Relaxed structures: P63/mmc Zr(0001) on I4/mmm WSi2(101)

6 cells of Zr(0001) on 4 of WSi2(101), with [11-20] along [010]; the film is strained by +0.2% and −1.0% in the plane and +0.3% along its normal. The learned potential PET-MAD placed the film on the substrate, for up to three pairs of terminations. DFT then relaxed up to 6 Å on each side of the interface, with the rest of the substrate held and the rest of the film rigid, and the same atoms of each slab alone.

The interface (Si32W16Zr30), relaxed in r2SCAN+rVV10:
78
Lattice="3.2036 0 0 0 16.855 0 0 0 35.84" pbc="T T F"
Si 1.605 3.053 6.551
Si 0.004 7.267 6.551
Si 1.605 11.481 6.551
Si 0.004 15.694 6.551
W 1.604 0.613 7.496
W 0.003 4.827 7.496
W 1.604 9.04 7.496
W 0.003 13.254 7.496
Si 0.003 2.4 8.392
Si 1.605 6.614 8.392
Si 0.003 10.827 8.392
Si 1.605 15.041 8.392
Si 1.604 4.21 9.383
Si 0.002 8.424 9.383
Si 1.604 12.637 9.383
Si 0.002 16.851 9.383
W 1.602 1.793 10.414
W 0 6.007 10.414
W 1.602 10.221 10.414
W 0 14.434 10.414
Si 0.001 3.591 11.374
Si 1.603 7.805 11.374
Si 0.001 12.018 11.374
Si 1.603 16.232 11.374
Si 3.201 1.194 12.358
Si 1.604 5.405 12.371
Si 0.004 9.621 12.358
Si 1.601 13.832 12.371
W 0.002 7.199 13.346
W 0 15.627 13.346
W 1.597 3.004 13.35
W 1.608 11.432 13.35
Si 1.594 0.576 14.322
Si 1.612 9.004 14.322
Si 0.002 4.788 14.38
Si 0 13.216 14.38
Si 3.193 2.404 15.317
Si 1.604 6.584 15.337
Si 0.012 10.831 15.317
Si 1.601 15.011 15.337
W 0.023 8.399 16.243
W 3.183 16.827 16.243
W 1.609 4.163 16.35
W 1.596 12.591 16.351
Si 1.556 1.675 17.077
Si 1.65 10.102 17.078
Si 3.166 6.024 17.261
Si 0.041 14.452 17.261
Zr 1.806 7.921 18.899
Zr 1.399 16.349 18.899
Zr 3.079 2.299 19.14
Zr 0.127 10.725 19.14
Zr 1.106 5.024 19.433
Zr 2.104 13.451 19.432
Zr 0.409 6.911 21.597
Zr 2.799 15.338 21.598
Zr 1.143 1.176 21.666
Zr 2.069 9.603 21.667
Zr 2.535 3.911 21.795
Zr 0.679 12.338 21.794
Zr 2.41 2.233 24.278
Zr 0.808 5.042 24.278
Zr 2.41 7.851 24.278
Zr 0.808 10.661 24.278
Zr 2.41 13.47 24.278
Zr 0.808 16.279 24.278
Zr 0.801 1.282 26.886
Zr 2.403 4.091 26.886
Zr 0.801 6.9 26.886
Zr 2.403 9.71 26.886
Zr 0.801 12.519 26.886
Zr 2.403 15.328 26.886
Zr 2.394 2.239 29.318
Zr 0.792 5.049 29.318
Zr 2.394 7.858 29.318
Zr 0.792 10.667 29.318
Zr 2.394 13.476 29.318
Zr 0.792 16.285 29.318

The strained slab of P63/mmc Zr(0001) alone (Zr30), relaxed in r2SCAN+rVV10:
30
Lattice="3.2036 0 0 0 16.855 0 0 0 24" pbc="T T F"
Zr 2.402 2.242 6.954
Zr 0.809 5.054 6.953
Zr 2.406 7.86 6.955
Zr 0.808 10.671 6.954
Zr 2.403 13.48 6.954
Zr 0.805 16.289 6.954
Zr 0.802 1.286 9.369
Zr 2.412 4.095 9.367
Zr 0.805 6.904 9.37
Zr 2.41 9.714 9.368
Zr 0.801 12.523 9.368
Zr 2.407 15.332 9.368
Zr 2.413 2.263 12
Zr 0.811 5.072 12
Zr 2.413 7.881 12
Zr 0.811 10.691 12
Zr 2.413 13.5 12
Zr 0.811 16.309 12
Zr 0.804 1.312 14.608
Zr 2.406 4.121 14.608
Zr 0.804 6.93 14.608
Zr 2.406 9.74 14.608
Zr 0.804 12.549 14.608
Zr 2.406 15.358 14.608
Zr 2.398 2.269 17.041
Zr 0.796 5.079 17.041
Zr 2.398 7.888 17.041
Zr 0.796 10.697 17.041
Zr 2.398 13.506 17.041
Zr 0.796 16.315 17.041
